Relaxed point defects in DyNaW2O8 (P2/c)

Each is one defect in a periodic cell, named by the atoms that it adds and removes. Nearby atoms may have rearranged, and its site needn't be the most stable one. Unless it was free, the lattice is the bulk crystal's, which may come from another functional.

One interstitial W atom (Dy8Na8O64W17, charge +6), loosely relaxed in r2SCAN:
97
Lattice="0 -11.2304 0 -0.4416 -5.6152 10.2639 -10.3449 -5.6152 0.2197" pbc="T T T"
O -1.323 -10.83 0.163
O -8.997 -6.101 0.197
O -1.3 -5.206 0.18
O -3.478 -11.814 0.484
O -3.467 -6.193 0.49
O -9.118 -14.59 0.607
O -3.827 -9.154 0.647
O -9.068 -9.042 0.714
O -3.779 -3.517 0.68
W -7.847 -15.721 1.208
Dy -0.213 -7.099 1.234
Na -5.145 -7.421 1.339
Dy -0.205 -1.468 1.291
Na -5.199 -13.023 1.354
W -2.697 -10.176 1.45
W -7.803 -10.087 1.464
W -2.645 -4.545 1.472
O -6.708 -14.716 2.016
O -1.44 -8.919 1.985
O -1.379 -3.32 2.044
O -6.966 -11.829 2.225
O -6.863 -6.212 2.22
O -6.761 -8.996 2.281
O -1.419 -11.542 2.735
O -1.383 -5.953 2.735
O -9.026 -16.352 2.769
O -9.014 -10.697 2.805
O -3.603 -10.603 3.027
O -3.561 -4.989 3.033
O -9.223 -13.445 3.185
O -3.928 -13.264 3.241
O -9.129 -7.727 3.245
O -3.894 -7.655 3.24
W -7.883 -6.489 3.642
W -7.889 -12.359 3.744
Dy -0.344 -9.653 3.774
Dy -0.29 -4.112 3.822
Na -5.318 -15.078 3.898
W -2.796 -12.217 4.006
Na -5.286 -9.435 3.958
W -2.747 -6.613 4.002
O -1.513 -13.457 4.538
O -6.798 -13.421 4.55
O -1.498 -7.848 4.584
O -7.235 -16.243 4.808
O -6.941 -10.817 4.896
O -6.919 -7.594 4.881
O -9.101 -11.772 5.307
O -1.509 -10.788 5.31
O -1.478 -5.22 5.318
O -9.114 -17.635 5.554
O -3.629 -11.82 5.629
O -3.657 -6.159 5.563
O -3.979 -14.762 5.792
O -9.351 -14.619 5.781
O -9.123 -9.104 5.757
O -4.029 -9.134 5.795
W -8.069 -15.69 6.421
Na -5.353 -13.059 6.417
Dy -0.718 -12.667 6.426
W -7.92 -10.72 6.432
Dy -0.415 -7.088 6.409
W -8.031 -7.752 6.465
W -2.884 -15.82 6.597
W -2.889 -10.139 6.617
Na -5.11 -7.333 6.56
O -6.87 -14.699 7.144
O -6.936 -9.158 7.074
O -1.606 -14.59 7.179
O -1.642 -8.906 7.181
O -7.092 -17.535 7.349
O -7.048 -11.896 7.522
O -9.303 -10.846 7.768
O -9.109 -16.25 7.943
O -1.633 -11.479 7.924
O -1.647 -5.985 7.883
O -9.191 -18.903 7.982
O -3.837 -16.282 8.134
O -3.831 -10.608 8.153
O -9.419 -13.45 8.386
O -4.112 -13.252 8.357
O -4.117 -7.723 8.449
Dy -0.523 -15.418 8.951
Na -5.507 -14.965 9.016
Dy -0.49 -9.69 8.974
W -8.224 -12.314 9.12
Na -5.55 -9.457 9.12
W -8.047 -17.571 9.196
W -3.012 -12.21 9.185
W -2.994 -6.642 9.194
O -7.073 -18.897 9.706
O -1.714 -13.452 9.66
O -1.712 -7.853 9.75
O -7.094 -13.357 9.882
O -7.37 -10.589 9.939
O -7.205 -16.18 10.115
O -9.454 -17.389 10.337

One interstitial W atom (Dy8Na8O64W17, charge +5, atomic moments summing to 0.9 μB), loosely relaxed in r2SCAN:
97
Lattice="0 -11.2304 0 -0.4416 -5.6152 10.2639 -10.3449 -5.6152 0.2197" pbc="T T T"
O -1.32 -10.817 0.153
O -1.306 -5.195 0.176
O -3.471 -11.809 0.486
O -3.47 -6.186 0.493
O -9.106 -14.59 0.619
O -3.816 -9.147 0.638
O -9.083 -8.992 0.732
O -3.771 -3.509 0.683
W -7.864 -15.75 1.234
Dy -0.161 -7.068 1.226
Na -5.21 -13.022 1.335
Na -5.167 -7.435 1.334
Dy -0.165 -1.464 1.302
W -2.684 -10.165 1.447
W -7.831 -10.117 1.4
W -2.636 -4.535 1.476
O -6.706 -14.753 2.028
O -1.428 -8.912 1.982
O -1.37 -3.318 2.053
O -6.966 -11.862 2.218
O -6.743 -9.069 2.228
O -6.878 -6.254 2.26
O -1.423 -11.544 2.725
O -1.379 -5.955 2.727
O -9.045 -16.393 2.755
O -9.04 -10.744 2.768
O -3.594 -10.589 3.028
O -3.554 -4.98 3.036
O -9.217 -13.467 3.188
O -3.937 -13.253 3.234
O -3.886 -7.646 3.232
O -9.153 -7.752 3.279
W -7.88 -12.361 3.728
W -7.867 -6.557 3.704
Dy -0.325 -9.658 3.758
Dy -0.245 -4.101 3.827
Na -5.323 -15.078 3.903
W -2.797 -12.211 3.997
Na -5.303 -9.417 3.955
W -2.733 -6.61 3.994
O -1.523 -13.459 4.53
O -6.794 -13.42 4.552
O -1.494 -7.847 4.584
O -7.272 -16.215 4.792
O -6.956 -10.816 4.875
O -6.897 -7.601 4.897
O -9.127 -11.77 5.285
O -1.498 -10.792 5.305
O -1.475 -5.21 5.311
O -9.085 -17.652 5.608
O -3.623 -11.823 5.627
O -3.649 -6.155 5.554
O -3.991 -14.759 5.798
O -9.379 -14.609 5.783
O -9.113 -9.114 5.783
O -4.008 -9.14 5.794
W -8.078 -15.668 6.413
Na -5.37 -13.027 6.436
Dy -0.701 -12.683 6.415
W -7.99 -10.663 6.375
Dy -0.415 -7.09 6.419
Na -5.1 -7.335 6.542
W -7.999 -18.943 6.617
W -2.889 -15.819 6.595
W -2.872 -10.147 6.62
O -6.898 -14.649 7.137
O -6.924 -9.149 7.091
O -1.62 -14.588 7.183
O -1.628 -8.916 7.194
O -7.016 -17.426 7.329
O -7.086 -11.833 7.508
O -9.338 -10.87 7.756
O -9.122 -16.263 7.914
O -1.632 -11.494 7.918
O -1.653 -5.984 7.881
O -9.29 -18.949 8.066
O -3.84 -16.284 8.129
O -3.826 -10.613 8.15
O -9.418 -13.458 8.387
O -4.111 -13.258 8.372
O -4.107 -7.722 8.448
Dy -0.496 -15.404 8.941
Na -5.538 -15 9.02
Dy -0.452 -9.708 8.988
W -8.074 -17.639 9.143
W -8.219 -12.298 9.092
Na -5.553 -9.476 9.124
W -3.007 -12.214 9.194
W -2.983 -6.645 9.199
O -7.04 -18.906 9.691
O -1.707 -13.444 9.677
O -7.085 -13.345 9.848
O -1.703 -7.85 9.759
O -7.369 -10.605 9.964
O -7.236 -16.194 10.094
O -9.447 -17.288 10.373
O -9.454 -11.702 10.43

O in place of one Na atom (Dy8Na7O65W16, charge +1), loosely relaxed in r2SCAN:
96
Lattice="0 -11.2304 0 -0.4416 -5.6152 10.2639 -10.3449 -5.6152 0.2197" pbc="T T T"
O -1.304 -10.835 0.182
O -1.29 -5.237 0.172
O -3.447 -11.826 0.505
O -3.433 -6.24 0.507
O -9.114 -14.605 0.707
O -3.788 -9.167 0.724
O -9.098 -8.914 0.693
O -3.722 -3.572 0.699
O -6.021 -12.543 1.111
W -7.819 -10.089 1.203
Dy -0.1 -7.132 1.238
W -7.866 -15.841 1.286
Dy -0.087 -1.442 1.285
Na -5.204 -7.388 1.4
W -2.657 -10.217 1.511
W -2.6 -4.585 1.508
O -7.092 -11.964 1.925
O -6.631 -9.182 2.066
O -1.381 -8.993 2.068
O -1.327 -3.372 2.069
O -6.77 -14.855 2.16
O -7.026 -6.277 2.266
O -9.171 -16.477 2.636
O -1.419 -11.636 2.748
O -8.928 -10.833 2.66
O -1.332 -6.026 2.752
O -3.567 -10.646 3.087
O -3.517 -5.036 3.071
O -9.194 -13.506 3.265
O -3.833 -13.344 3.283
O -9.19 -7.902 3.273
O -3.837 -7.687 3.277
Na -5.29 -15.008 3.844
Dy -0.206 -9.81 3.845
W -7.933 -6.69 3.836
Dy -0.172 -4.137 3.845
W -8.018 -12.281 3.871
Na -5.303 -9.435 3.963
W -2.74 -12.286 4.066
W -2.689 -6.66 4.07
O -6.749 -13.254 4.523
O -1.45 -13.503 4.636
O -1.444 -7.892 4.64
O -6.777 -7.705 4.636
O -7.07 -16.253 4.821
O -7.098 -10.641 4.851
O -9.206 -17.299 5.232
O -9.215 -11.752 5.218
O -1.496 -10.865 5.334
O -1.483 -5.226 5.309
O -3.672 -11.843 5.635
O -3.628 -6.242 5.634
O -3.975 -14.806 5.827
O -9.27 -14.632 5.821
O -3.987 -9.185 5.843
O -9.281 -9.034 5.843
W -8.003 -15.823 6.359
Dy -0.302 -12.731 6.394
W -7.988 -10.2 6.439
Na -5.432 -13.035 6.485
Na -5.411 -7.422 6.501
Dy -0.311 -7.103 6.455
W -2.834 -15.828 6.635
W -2.85 -10.223 6.637
O -6.854 -14.798 7.155
O -1.576 -14.605 7.203
O -1.595 -8.982 7.191
O -6.907 -9.135 7.275
O -7.184 -11.83 7.418
O -7.202 -17.471 7.459
O -9.302 -16.435 7.809
O -9.336 -10.83 7.752
O -1.616 -11.64 7.874
O -1.637 -6.025 7.882
O -3.786 -16.25 8.189
O -3.774 -10.628 8.21
O -9.317 -19.107 8.439
O -9.389 -13.494 8.393
O -4.106 -13.289 8.389
O -4.138 -7.674 8.414
W -8.241 -17.756 8.949
Dy -0.41 -15.438 8.985
W -8.149 -12.263 8.975
Dy -0.456 -9.736 8.976
Na -5.523 -15.029 9.07
W -2.963 -12.271 9.2
Na -5.556 -9.384 9.202
W -2.99 -6.652 9.219
O -1.704 -13.507 9.747
O -7.011 -13.297 9.78
O -1.722 -7.877 9.771
O -7.358 -16.146 9.903
O -7.338 -10.622 9.99
O -7.081 -18.716 10.18
O -9.53 -17.171 10.273
O -9.487 -11.66 10.303

O in place of one Na atom (Dy8Na7O65W16, charge +3, atomic moments summing to 1.7 μB), loosely relaxed in r2SCAN:
96
Lattice="0 -11.2304 0 -0.4416 -5.6152 10.2639 -10.3449 -5.6152 0.2197" pbc="T T T"
O -1.437 -10.852 0.23
O -1.274 -5.231 0.175
O -3.309 -11.796 0.503
O -3.419 -6.228 0.504
O -9.12 -14.598 0.716
O -9.056 -8.903 0.69
O -3.712 -3.543 0.696
O -3.842 -9.157 0.762
O -6.053 -12.803 1.113
W -7.805 -10.089 1.168
Dy -0.083 -7.108 1.239
W -7.895 -15.862 1.3
Dy -0.107 -1.459 1.33
Na -5.225 -7.346 1.395
W -2.6 -4.577 1.498
W -2.696 -10.122 1.622
O -6.965 -12.061 1.837
O -6.603 -9.23 2.052
O -1.395 -8.94 2.103
O -1.311 -3.366 2.052
O -6.777 -14.878 2.153
O -7.072 -6.299 2.258
O -9.214 -16.489 2.64
O -8.818 -10.878 2.64
O -1.467 -11.598 2.754
O -1.307 -6.009 2.757
O -3.615 -10.591 3.145
O -3.501 -5.02 3.068
O -3.858 -13.296 3.239
O -9.175 -13.489 3.265
O -9.207 -7.921 3.282
O -3.832 -7.673 3.269
W -7.957 -6.701 3.84
Dy -0.179 -4.14 3.84
Na -5.285 -14.998 3.853
W -8.029 -12.267 3.94
Dy -0.196 -9.802 3.878
Na -5.34 -9.387 4.005
W -2.749 -12.292 4.073
W -2.684 -6.646 4.063
O -1.473 -13.522 4.621
O -6.743 -13.243 4.551
O -1.444 -7.887 4.63
O -6.795 -7.695 4.647
O -7.064 -16.229 4.779
O -7.121 -10.62 4.871
O -9.2 -17.291 5.245
O -9.225 -11.766 5.255
O -1.494 -10.876 5.337
O -1.487 -5.215 5.309
O -3.669 -11.856 5.644
O -3.625 -6.233 5.63
O -3.971 -14.777 5.805
O -9.258 -14.622 5.823
O -3.994 -9.191 5.857
O -9.297 -9.031 5.856
W -7.964 -15.805 6.314
Dy -0.325 -12.751 6.374
Dy -0.317 -7.134 6.444
Na -5.44 -13.006 6.512
W -7.994 -10.176 6.468
Na -5.414 -7.42 6.481
W -2.848 -15.813 6.607
W -2.854 -10.236 6.63
O -6.837 -14.783 7.134
O -1.578 -14.615 7.211
O -1.603 -8.982 7.187
O -6.91 -9.114 7.296
O -7.18 -17.446 7.429
O -7.214 -11.821 7.437
O -9.297 -16.427 7.804
O -9.353 -10.805 7.773
O -1.588 -11.644 7.882
O -1.633 -6.045 7.872
O -3.789 -16.283 8.164
O -3.755 -10.645 8.21
O -9.422 -13.495 8.398
O -4.075 -13.301 8.394
O -4.151 -7.725 8.405
O -9.277 -19.097 8.468
W -8.279 -17.665 8.879
Dy -0.394 -15.414 8.982
W -8.189 -12.26 8.983
Dy -0.481 -9.727 8.971
Na -5.512 -14.985 9.05
W -2.958 -6.696 9.107
W -2.94 -12.275 9.203
Na -5.532 -9.507 9.171
O -1.713 -7.876 9.744
O -1.685 -13.516 9.763
O -7.058 -13.305 9.783
O -7.289 -16.203 9.892
O -7.378 -10.636 10.002
O -6.969 -18.772 10.15
O -9.507 -17.142 10.275
O -9.561 -11.644 10.305

O in place of one Na atom (Dy8Na7O65W16, charge -1), loosely relaxed in r2SCAN:
96
Lattice="0 -11.2304 0 -0.4416 -5.6152 10.2639 -10.3449 -5.6152 0.2197" pbc="T T T"
O -1.271 -10.835 0.159
O -1.301 -5.244 0.165
O -3.396 -11.858 0.509
O -3.453 -6.248 0.511
O -9.1 -14.611 0.679
O -3.776 -9.204 0.728
O -9.084 -9.028 0.723
O -3.704 -3.577 0.688
W -7.76 -10.213 1.23
W -7.832 -15.815 1.256
Dy -0.06 -7.109 1.262
Na -5.219 -7.434 1.393
W -2.623 -10.242 1.507
Dy -10.377 -7.103 1.492
W -2.602 -4.599 1.513
O -5.723 -11.704 1.848
O -6.741 -14.775 2.077
O -6.724 -9.121 2.084
O -1.362 -9.008 2.055
O -1.336 -3.39 2.083
O -7.059 -11.83 2.247
O -6.976 -6.223 2.261
O -9.136 -16.465 2.6
O -9.105 -10.89 2.632
O -1.378 -11.67 2.723
O -1.398 -6.053 2.744
O -3.478 -10.626 3.119
O -3.562 -5.044 3.064
O -9.245 -13.531 3.279
O -3.791 -13.362 3.303
O -9.162 -7.888 3.265
O -3.88 -7.705 3.278
Na -5.327 -14.957 3.813
Dy -0.172 -9.807 3.831
W -7.91 -6.661 3.818
W -8.048 -12.282 3.898
Na -5.328 -9.531 3.894
W -2.706 -12.287 4.07
Dy -10.502 -9.771 4.066
W -2.735 -6.671 4.07
O -1.422 -13.495 4.641
O -6.794 -13.26 4.585
O -1.488 -7.895 4.65
O -6.761 -7.681 4.625
O -7.091 -16.235 4.808
O -7.135 -10.63 4.86
O -9.231 -17.267 5.156
O -9.282 -11.685 5.231
O -1.501 -10.841 5.328
O -1.529 -5.222 5.291
O -3.654 -11.864 5.642
O -3.667 -6.25 5.636
O -4.012 -14.819 5.83
O -9.294 -14.606 5.813
O -3.998 -9.207 5.836
O -9.287 -9.002 5.841
W -8.034 -15.83 6.373
W -8.018 -10.19 6.438
Dy -0.31 -7.129 6.445
Na -5.438 -13.046 6.493
Na -5.438 -7.434 6.522
Dy -10.612 -18.3 6.624
W -2.854 -15.83 6.633
W -2.854 -10.228 6.648
O -6.894 -14.786 7.164
O -1.611 -14.602 7.195
O -6.881 -9.16 7.235
O -1.604 -9.001 7.224
O -7.228 -17.452 7.364
O -7.198 -11.842 7.402
O -9.394 -16.451 7.695
O -9.342 -10.834 7.762
O -1.653 -11.657 7.87
O -1.629 -6.028 7.861
O -3.782 -16.262 8.198
O -3.805 -10.645 8.207
O -9.437 -19.103 8.379
O -9.386 -13.509 8.394
O -4.123 -13.312 8.406
O -4.083 -7.689 8.391
W -8.173 -17.875 8.943
Dy -0.393 -15.393 8.959
W -8.14 -12.278 8.966
Na -5.552 -15.088 9.087
Dy -10.713 -15.42 9.204
W -2.977 -12.283 9.206
Na -5.561 -9.326 9.219
W -2.945 -6.671 9.218
O -7.052 -18.908 9.722
O -7.423 -16.162 9.825
O -1.721 -13.506 9.764
O -6.988 -13.304 9.759
O -1.675 -7.891 9.764
O -7.315 -10.64 9.968
O -9.481 -17.282 10.309
O -9.459 -11.673 10.299

O in place of one Na atom (Dy8Na7O65W16, charge -3), loosely relaxed in r2SCAN:
96
Lattice="0 -11.2304 0 -0.4416 -5.6152 10.2639 -10.3449 -5.6152 0.2197" pbc="T T T"
O -1.283 -10.799 0.152
O -1.258 -5.26 0.159
O -3.425 -11.807 0.478
O -3.433 -6.252 0.525
O -3.54 -3.605 0.618
O -9.189 -14.605 0.664
O -3.795 -9.167 0.735
O -9.069 -8.99 0.711
W -7.931 -15.829 1.227
W -7.806 -10.231 1.281
Dy -0.076 -7.102 1.256
O -5.219 -13.449 1.351
Na -5.229 -7.391 1.391
W -2.649 -10.233 1.496
Dy -10.377 -7.1 1.52
W -2.517 -4.605 1.556
O -6.66 -9.165 2.041
O -1.387 -8.991 2.068
O -1.267 -3.371 2.114
O -6.92 -14.804 2.153
O -7.03 -11.806 2.302
O -7.017 -6.233 2.255
O -9.192 -16.485 2.619
O -9.169 -10.797 2.63
O -1.399 -11.627 2.713
O -1.405 -6.076 2.751
O -3.554 -10.654 3.086
O -3.57 -5.052 3.076
O -9.225 -13.472 3.261
O -9.155 -7.882 3.294
O -3.897 -7.713 3.291
O -3.711 -13.397 3.368
Na -5.324 -14.811 3.58
W -7.956 -12.256 3.829
Dy -0.175 -9.755 3.831
W -7.909 -6.634 3.832
Na -5.334 -9.469 3.928
W -2.691 -12.236 4.09
Dy -10.471 -9.749 4.12
W -2.762 -6.652 4.073
O -1.374 -13.438 4.647
O -6.745 -7.656 4.627
O -6.81 -13.268 4.656
O -1.493 -7.871 4.665
O -7.091 -16.212 4.816
O -7.106 -10.609 4.843
O -9.233 -17.235 5.178
O -9.263 -11.617 5.199
O -1.504 -10.787 5.331
O -1.548 -5.204 5.284
O -3.658 -11.823 5.668
O -3.68 -6.242 5.66
O -4.044 -14.809 5.816
O -9.289 -14.576 5.81
O -4.012 -9.173 5.846
O -9.261 -8.96 5.873
W -8.031 -15.802 6.381
Dy -0.275 -12.641 6.412
W -8.012 -10.199 6.426
Na -5.44 -13.055 6.491
W -2.882 -15.816 6.617
Dy -10.62 -12.695 6.63
Na -5.453 -7.434 6.554
W -2.867 -10.192 6.666
O -6.889 -14.781 7.204
O -1.635 -14.577 7.169
O -6.851 -9.185 7.219
O -1.609 -8.963 7.23
O -7.236 -17.433 7.376
O -7.21 -11.85 7.387
O -9.395 -16.401 7.711
O -9.345 -10.817 7.76
O -1.631 -6.003 7.847
O -1.662 -11.62 7.865
O -3.79 -16.229 8.199
O -3.808 -10.605 8.229
O -9.527 -19.051 8.395
O -9.4 -13.482 8.379
O -4.146 -13.279 8.41
O -4.082 -7.657 8.386
Dy -0.422 -15.365 8.924
W -8.206 -17.85 8.952
W -8.132 -12.263 8.972
Na -5.562 -15.087 9.115
Dy -10.725 -15.371 9.211
W -2.987 -12.255 9.212
W -2.939 -6.642 9.213
Na -5.568 -9.19 9.449
O -7.188 -19.017 9.666
O -1.738 -13.501 9.749
O -7 -13.325 9.754
O -1.669 -7.859 9.784
O -7.339 -16.27 9.96
O -7.322 -10.664 9.97
O -9.493 -17.243 10.334
O -9.49 -11.688 10.291

O in place of one Na atom (Dy8Na7O65W16, charge +2, atomic moments summing to 0.9 μB), loosely relaxed in r2SCAN:
96
Lattice="0 -11.2304 0 -0.4416 -5.6152 10.2639 -10.3449 -5.6152 0.2197" pbc="T T T"
O -1.331 -10.839 0.191
O -1.285 -5.233 0.177
O -3.491 -11.811 0.51
O -3.422 -6.235 0.506
O -9.086 -14.596 0.711
O -3.798 -9.153 0.725
O -9.068 -8.904 0.694
O -3.731 -3.564 0.708
O -6.036 -12.767 1.102
W -7.816 -10.093 1.176
Dy -0.106 -7.143 1.245
W -7.863 -15.858 1.292
Dy -0.107 -1.431 1.292
Na -5.203 -7.378 1.392
W -2.674 -10.204 1.515
W -2.603 -4.58 1.507
O -6.971 -12.046 1.842
O -6.61 -9.223 2.049
O -6.744 -14.874 2.146
O -1.387 -8.984 2.064
O -1.317 -3.368 2.054
O -7.046 -6.297 2.259
O -9.18 -16.475 2.644
O -1.435 -11.627 2.748
O -8.828 -10.873 2.657
O -1.309 -6.013 2.759
O -3.577 -10.63 3.096
O -3.501 -5.024 3.08
O -3.859 -13.32 3.245
O -9.179 -13.492 3.262
O -9.201 -7.916 3.274
O -3.837 -7.672 3.278
Dy -0.222 -9.803 3.84
W -7.954 -6.698 3.831
Dy -0.192 -4.131 3.842
Na -5.282 -15.006 3.872
W -8.04 -12.27 3.944
Na -5.311 -9.409 3.975
W -2.761 -12.284 4.05
W -2.686 -6.65 4.072
O -6.746 -13.244 4.548
O -1.471 -13.512 4.616
O -1.442 -7.887 4.635
O -6.788 -7.696 4.638
O -7.067 -16.226 4.782
O -7.123 -10.621 4.865
O -9.193 -17.305 5.252
O -9.224 -11.78 5.269
O -1.497 -10.871 5.331
O -1.478 -5.223 5.319
O -3.674 -11.849 5.631
O -3.618 -6.242 5.641
O -3.97 -14.803 5.83
O -9.273 -14.632 5.813
O -3.995 -9.191 5.847
O -9.301 -9.038 5.854
W -7.983 -15.805 6.31
Dy -0.338 -12.753 6.373
Na -5.428 -13.032 6.498
W -7.994 -10.181 6.47
Na -5.408 -7.418 6.495
Dy -0.352 -7.11 6.481
W -2.834 -15.826 6.642
W -2.852 -10.232 6.626
O -6.854 -14.783 7.134
O -1.571 -14.604 7.211
O -1.605 -8.981 7.185
O -6.91 -9.112 7.288
O -7.188 -17.44 7.437
O -7.188 -11.818 7.427
O -9.313 -16.418 7.813
O -9.337 -10.816 7.777
O -1.597 -11.636 7.877
O -1.652 -6.018 7.899
O -3.798 -16.248 8.192
O -3.759 -10.638 8.207
O -9.405 -13.493 8.397
O -4.088 -13.291 8.388
O -4.159 -7.675 8.427
O -9.274 -19.09 8.466
W -8.299 -17.65 8.881
Dy -0.418 -15.441 9.006
W -8.163 -12.262 8.977
Dy -0.507 -9.702 8.987
Na -5.516 -14.992 9.059
W -2.949 -12.272 9.199
Na -5.518 -9.467 9.154
W -3.02 -6.641 9.227
O -1.687 -13.507 9.746
O -7.029 -13.306 9.777
O -1.741 -7.867 9.775
O -7.31 -16.185 9.895
O -7.339 -10.629 9.993
O -6.975 -18.756 10.169
O -9.523 -17.144 10.287
O -9.496 -11.658 10.312

O in place of one Na atom (Dy8Na7O65W16, charge -2, atomic moments summing to 0.9 μB), loosely relaxed in r2SCAN:
96
Lattice="0 -11.2304 0 -0.4416 -5.6152 10.2639 -10.3449 -5.6152 0.2197" pbc="T T T"
O -1.23 -10.873 0.153
O -1.297 -5.244 0.155
O -3.401 -11.839 0.482
O -3.453 -6.247 0.491
O -3.564 -9.134 0.626
O -9.054 -14.632 0.69
O -9.028 -9.022 0.683
O -3.706 -3.584 0.688
W -7.813 -15.859 1.264
W -7.745 -10.247 1.294
O -5.989 -9.622 1.301
Na -5.198 -7.478 1.344
Dy -10.357 -12.724 1.52
W -2.561 -10.242 1.489
Dy -10.365 -7.135 1.488
W -2.606 -4.617 1.509
O -6.69 -14.862 2.096
O -1.288 -9.041 2.077
O -1.343 -3.415 2.089
O -7.027 -11.898 2.281
O -6.99 -6.312 2.267
O -9.124 -16.488 2.597
O -9.206 -10.939 2.626
O -1.384 -11.693 2.72
O -7.367 -9.158 2.727
O -1.44 -6.096 2.722
O -3.508 -10.628 3.055
O -3.571 -5.053 3.064
O -9.184 -13.563 3.289
O -3.836 -13.333 3.285
O -9.309 -7.837 3.345
O -3.898 -7.722 3.267
W -7.945 -12.313 3.831
Na -5.363 -9.524 3.839
W -7.929 -6.713 3.832
Na -5.32 -14.986 3.858
Dy -10.475 -15.442 4.067
W -2.716 -12.289 4.061
Dy -10.467 -9.814 4.067
W -2.749 -6.692 4.063
O -6.79 -13.331 4.643
O -1.496 -7.909 4.646
O -1.475 -13.508 4.663
O -7.115 -16.264 4.788
O -6.815 -7.664 4.755
O -7.07 -10.703 4.888
O -9.248 -17.257 5.164
O -9.25 -11.676 5.194
O -1.514 -10.845 5.307
O -1.53 -5.247 5.284
O -3.674 -11.849 5.625
O -3.68 -6.258 5.628
O -3.994 -14.83 5.826
O -9.284 -14.617 5.832
O -3.981 -9.194 5.832
O -9.273 -9.02 5.845
W -8.033 -15.863 6.375
W -8.01 -10.235 6.416
Na -5.438 -13.079 6.514
Na -5.428 -7.464 6.546
Dy -10.593 -18.325 6.632
W -2.843 -15.85 6.63
Dy -10.613 -12.74 6.623
W -2.846 -10.228 6.642
O -6.869 -14.853 7.177
O -1.597 -14.63 7.201
O -6.868 -9.214 7.228
O -1.582 -9.021 7.223
O -7.246 -17.517 7.329
O -7.2 -11.874 7.392
O -9.396 -16.478 7.686
O -9.339 -10.855 7.758
O -1.626 -6.06 7.846
O -1.647 -11.678 7.855
O -3.777 -16.278 8.191
O -3.792 -10.653 8.198
O -9.477 -19.093 8.424
O -9.391 -13.523 8.382
O -4.087 -13.324 8.39
O -4.074 -7.711 8.392
W -8.124 -17.894 8.957
W -8.142 -12.298 8.954
Dy -10.7 -21.004 9.182
Dy -10.666 -15.436 9.216
Na -5.559 -15.13 9.186
W -2.945 -12.301 9.204
Na -5.545 -9.392 9.195
W -2.931 -6.689 9.208
O -7.03 -18.983 9.712
O -6.956 -13.31 9.702
O -7.438 -16.269 9.75
O -1.686 -13.506 9.776
O -1.678 -7.915 9.769
O -7.296 -10.682 9.975
O -9.449 -11.689 10.3
O -9.441 -17.284 10.365

O in place of one Dy atom (Dy7Na8O65W16, charge +1, atomic moments summing to 1.7 μB), loosely relaxed in r2SCAN:
96
Lattice="0 -11.2304 0 -0.4416 -5.6152 10.2639 -10.3449 -5.6152 0.2197" pbc="T T T"
O -1.353 -10.824 0.182
O -3.502 -11.912 0.45
O -8.9 -14.606 0.625
O -3.351 -6.244 0.582
O -3.888 -9.235 0.699
O -9.099 -8.885 0.71
O -3.79 -3.519 0.74
W -7.776 -15.823 1.271
Na -5.192 -7.384 1.306
W -2.555 -4.565 1.328
Dy -0.077 -1.417 1.266
Na -5.246 -13.032 1.429
W -7.879 -10.061 1.351
W -2.735 -10.257 1.499
O -6.619 -9.085 2.014
O -1.273 -3.443 2.025
O -6.594 -14.828 2.072
O -1.597 -9.078 2.196
O -10.384 -12.689 2.272
O -6.982 -11.768 2.283
O -6.977 -6.277 2.301
O -9.12 -16.384 2.615
O -0.899 -6.205 2.619
O -1.48 -11.702 2.728
O -8.956 -10.527 2.833
O -3.706 -10.79 3.029
O -3.126 -5.168 3.061
O -9.444 -13.23 3.171
O -3.889 -13.443 3.318
O -9.243 -7.808 3.284
O -3.98 -7.69 3.31
Dy -0.256 -9.827 3.805
W -7.923 -6.652 3.842
W -7.844 -11.997 3.893
Na -5.328 -9.435 3.923
Dy -0.194 -4.029 3.923
Na -5.324 -15.121 3.959
W -2.8 -12.315 4.064
W -2.859 -6.708 4.187
O -7.008 -13.378 4.497
O -1.502 -7.862 4.612
O -6.842 -7.745 4.65
O -1.497 -13.5 4.664
O -7.088 -16.281 4.838
O -6.983 -10.68 4.936
O -9.266 -17.218 5.168
O -9.245 -11.539 5.223
O -1.569 -10.861 5.267
O -1.57 -5.256 5.274
O -3.725 -11.858 5.616
O -9.312 -14.559 5.716
O -3.766 -6.313 5.687
O -3.987 -14.855 5.849
O -4.009 -9.17 5.784
O -9.267 -8.922 5.862
W -8.091 -15.78 6.341
Dy -0.294 -12.633 6.395
Dy -0.291 -7.081 6.385
Na -5.457 -13.034 6.546
W -8.102 -10.174 6.504
Na -5.501 -7.488 6.535
W -2.897 -10.207 6.623
W -2.789 -15.803 6.679
O -6.93 -14.77 7.143
O -1.571 -14.58 7.218
O -1.605 -8.982 7.154
O -6.925 -9.17 7.276
O -7.201 -17.448 7.376
O -7.25 -11.849 7.409
O -9.36 -16.41 7.686
O -1.652 -11.648 7.826
O -9.358 -10.728 7.816
O -1.645 -6.02 7.824
O -3.829 -10.616 8.141
O -3.773 -16.239 8.211
O -9.428 -19.045 8.41
O -9.438 -13.439 8.367
O -4.113 -13.247 8.43
O -4.091 -7.714 8.363
W -8.115 -17.892 8.91
Na -5.559 -15.037 9.018
W -8.138 -12.272 8.996
Dy -10.697 -15.294 9.107
Dy -0.406 -15.302 9.111
Na -5.54 -9.458 9.111
W -2.874 -12.304 9.22
W -2.979 -6.664 9.176
O -6.966 -18.888 9.734
O -7.044 -13.387 9.736
O -1.687 -7.841 9.747
O -1.723 -13.529 9.754
O -7.472 -16.224 9.966
O -7.242 -10.73 9.993
O -1.86 -10.632 10.173
O -9.372 -17.098 10.283
O -9.453 -11.639 10.328
